Relaxed point defects in Sr3SiO (P63/m)

Each is one defect in a periodic cell, named by the atoms that it adds and removes. Nearby atoms may have rearranged, and its site needn't be the most stable one. Unless it was free, the lattice is the bulk crystal's, which may come from another functional.

F in place of one O atom (FO23Si24Sr72, charge +1), relaxed in r2SCAN:
120
Lattice="7.1167 -12.3264 5.9293 -14.2333 0 5.9293 -7.1167 -12.3264 -5.9293" pbc="T T T"
O -7.116 -12.326 -3.048
O -3.558 -6.163 -2.964
Sr -2.004 -19.788 -1.465
Sr -5.486 -19.18 -1.495
Sr -10.336 -16.487 -1.488
Sr -3.222 -16.473 -1.483
Si -7.116 -16.411 -1.52
Sr -12.655 -13.624 -1.484
Sr -5.528 -13.613 -1.481
Sr -9.026 -13.055 -1.484
Sr -16.135 -13.023 -1.466
Sr -1.902 -13.034 -1.489
Sr -13.868 -10.309 -1.494
Si -10.652 -10.279 -1.521
Sr -6.794 -10.306 -1.481
Si -3.575 -10.284 -1.521
Sr -9.108 -7.454 -1.488
Sr -1.995 -7.487 -1.495
Sr -5.471 -6.878 -1.483
Sr -3.209 -4.166 -1.465
O -3.576 -18.48 -0.001
O -14.217 -12.317 -0.001
O -7.118 -12.326 -0.023
O 0 -12.327 0
O -10.675 -6.163 0
O -3.557 -6.182 -0.001
F 0 0 0
Si -0.013 -20.569 1.453
Si -7.144 -20.544 1.483
Sr -3.942 -20.488 1.48
Sr -8.765 -17.776 1.483
Sr -1.651 -17.786 1.482
Sr -12.24 -17.173 1.476
Sr -5.131 -17.175 1.486
Si -17.808 -14.363 1.451
Si -10.66 -14.377 1.473
Si -3.574 -14.371 1.474
Sr -14.578 -14.334 1.481
Sr -7.448 -14.339 1.48
Sr -0.361 -14.341 1.476
Sr -12.309 -11.624 1.486
Sr -5.21 -11.612 1.479
Sr -15.772 -10.998 1.482
Sr -8.69 -11.031 1.482
Sr -1.574 -11.029 1.483
Si -14.221 -8.201 1.483
Sr -11.012 -8.177 1.483
Si -7.122 -8.237 1.474
Sr -3.912 -8.183 1.485
Si 0.007 -8.243 1.483
Sr -8.751 -5.472 1.475
Sr -1.638 -5.499 1.481
Sr -5.125 -4.864 1.482
Si -3.537 -2.055 1.453
Sr -1.649 -23.307 1.551
Sr -19.359 -11.575 1.551
Sr -0.346 -2.102 1.553
O -10.673 -18.478 2.966
O -3.569 -18.483 2.964
O -14.222 -12.322 2.964
O -7.117 -12.326 2.964
O -0.012 -12.331 2.966
O -10.665 -6.17 2.966
O -3.56 -6.175 2.964
O 3.559 -6.163 2.965
O -7.117 0 2.965
Sr -13.888 -22.551 4.376
Sr -9.108 -19.789 4.449
Sr -12.596 -19.155 4.449
Sr -10.321 -16.47 4.445
Sr -3.221 -16.476 4.447
Si -0.013 -16.452 4.446
Si -14.241 -16.41 4.447
Sr 1.539 -13.656 4.449
Sr -12.659 -13.624 4.448
Sr -5.543 -13.622 4.446
Sr 5.126 -13.079 4.377
Sr -9.023 -13.041 4.449
Sr -1.924 -13.029 4.444
Sr -6.786 -10.314 4.448
Sr 0.345 -10.319 4.449
Sr -9.102 -7.478 4.444
Sr -12.583 -6.867 4.448
Sr -5.469 -6.877 4.447
Si -7.089 -4.109 4.447
Sr -12.584 -1.346 4.378
Si -10.696 -22.599 4.476
Sr -5.483 -19.181 4.455
Si -7.111 -16.416 4.456
Sr -13.872 -10.312 4.455
Si -10.66 -10.283 4.455
Si -3.573 -10.276 4.457
Si 3.574 -10.29 4.478
Sr -1.994 -7.481 4.454
Sr -10.292 -4.165 4.451
Si -14.221 -4.085 4.477
O -10.676 -18.471 5.931
O -0.016 -12.337 5.931
O -10.658 -6.173 5.931
O -3.558 -6.163 5.93
O -7.115 -12.327 5.952
Sr -11.024 -20.487 7.396
Sr -8.762 -17.775 7.413
Sr -12.24 -17.166 7.425
Sr -5.126 -17.199 7.418
Sr -7.44 -14.347 7.41
Sr -0.365 -14.344 7.424
Sr -12.332 -11.62 7.419
Sr -5.208 -11.598 7.412
Sr 1.902 -11.631 7.397
Sr -8.705 -11.041 7.409
Sr -1.579 -11.029 7.414
Sr -11.012 -8.181 7.413
Sr -3.897 -8.167 7.418
Sr -8.747 -5.473 7.425
Sr -12.23 -4.865 7.396
Si -10.659 -14.37 7.451
Si -3.581 -14.375 7.45
Si -7.118 -8.242 7.45
O -7.117 -12.327 8.976

F in place of one O atom (FO11Si12Sr36, charge +1), relaxed in HSE06:
60
Lattice="0 0 -11.8586 0 -12.3264 0 -10.675 -6.1632 0" pbc="T T T"
O -3.556 -6.163 -11.852
Sr -7.484 -14.322 -10.39
Sr -5.198 -11.637 -10.394
Sr -8.66 -11.009 -10.39
Si -0.004 -8.258 -10.408
Si -7.144 -8.191 -10.409
Sr -3.948 -8.156 -10.367
Sr -1.627 -5.501 -10.373
Sr -5.086 -4.824 -10.37
Si -3.521 -2.035 -10.41
Sr -1.634 -10.978 -10.312
Sr -8.679 -5.412 -10.313
Sr -0.349 -2.097 -10.306
O -10.672 -6.163 -8.971
O -7.113 -12.326 -8.903
O -3.555 -6.162 -8.884
Sr -10.338 -16.479 -7.415
Si -7.127 -16.437 -7.432
Sr -5.555 -13.635 -7.426
Sr -9.031 -13.024 -7.426
Sr -1.911 -13.049 -7.415
Si -10.666 -10.257 -7.431
Sr -6.76 -10.323 -7.424
Si -3.545 -10.284 -7.43
Sr -9.097 -7.458 -7.419
Sr -2.003 -7.475 -7.405
Sr -5.472 -6.859 -7.402
Sr -3.195 -4.164 -7.4
O -7.114 -12.327 -5.94
O -10.672 -6.164 -5.936
O -3.556 -6.165 -5.922
Sr -7.471 -14.326 -4.459
Sr -5.199 -11.633 -4.459
Sr -8.668 -11.015 -4.458
Sr -1.574 -11.033 -4.455
Sr -8.757 -5.443 -4.459
Sr -0.333 -2.012 -4.46
Si -7.124 -8.207 -4.435
Sr -3.912 -8.167 -4.438
Si -0.004 -8.235 -4.436
Sr -1.64 -5.463 -4.438
Sr -5.113 -4.855 -4.435
Si -3.543 -2.053 -4.434
O -7.116 -12.327 -2.978
O -3.555 -6.165 -2.959
O -10.672 -6.163 -2.9
Sr -10.321 -16.395 -1.564
Sr -1.991 -13.077 -1.56
Sr -9.033 -7.511 -1.562
Sr -5.584 -13.665 -1.492
Sr -9.042 -12.991 -1.487
Sr -6.721 -10.333 -1.494
Si -3.525 -10.299 -1.458
Si -10.664 -10.232 -1.459
Sr -2.011 -7.484 -1.469
Sr -5.471 -6.854 -1.468
Sr -3.187 -4.169 -1.473
Si -7.148 -4.128 -1.455
O -7.114 -12.326 -0.01
F -10.673 -6.166 -0.006

F in place of one O atom (FO11Si12Sr36, atomic moments summing to 0.3 μB), relaxed in HSE06:
60
Lattice="0 0 -11.8586 0 -12.3264 0 -10.675 -6.1632 0" pbc="T T T"
O -3.559 -6.161 -11.847
Sr -7.505 -14.313 -10.4
Sr -5.186 -11.649 -10.397
Sr -8.656 -10.994 -10.402
Si -0.009 -8.252 -10.406
Si -7.161 -8.182 -10.408
Sr -3.974 -8.15 -10.357
Sr -1.629 -5.51 -10.365
Sr -5.089 -4.808 -10.37
Si -3.518 -2.041 -10.409
Sr -1.648 -10.964 -10.308
Sr -8.679 -5.408 -10.315
Sr -0.361 -2.088 -10.299
O -10.672 -18.484 -8.97
O -7.117 -12.321 -8.911
O -3.563 -6.152 -8.877
Sr -10.336 -16.479 -7.421
Si -7.129 -16.421 -7.43
Sr -5.551 -13.637 -7.436
Sr -9.038 -13.017 -7.428
Sr -1.917 -13.042 -7.41
Si -10.666 -10.256 -7.435
Sr -6.734 -10.319 -7.435
Si -3.548 -10.287 -7.428
Sr -9.092 -7.462 -7.417
Sr -2.019 -7.491 -7.405
Sr -5.483 -6.852 -7.386
Sr -3.18 -4.159 -7.397
O -7.117 -12.328 -5.949
O 0 -12.325 -5.935
O -3.556 -6.158 -5.918
Sr -7.491 -14.324 -4.464
Sr -5.192 -11.633 -4.481
Sr -8.656 -10.995 -4.463
Sr -8.76 -5.446 -4.46
Sr -1.578 -11.022 -4.449
Si -7.127 -8.194 -4.438
Sr -3.935 -8.168 -4.43
Si -0.003 -8.23 -4.431
Sr -1.634 -5.469 -4.442
Sr -5.111 -4.845 -4.426
Si -3.54 -2.063 -4.434
Sr -0.336 -2.005 -4.445
O -7.112 -12.33 -2.989
O -3.55 -6.166 -2.954
O 0.001 0.001 -2.894
Sr -10.306 -16.395 -1.566
Sr -1.996 -13.074 -1.553
Sr -9.019 -7.516 -1.556
Si -7.154 -16.441 -1.459
Sr -5.586 -13.677 -1.498
Sr -9.038 -12.987 -1.498
Sr -6.692 -10.336 -1.507
Si -3.512 -10.301 -1.457
Si -10.662 -10.236 -1.461
Sr -2.022 -7.498 -1.456
Sr -5.484 -6.831 -1.468
Sr -3.172 -4.172 -1.467
O -7.113 -12.323 -0.016
F -10.672 -6.164 -0.004
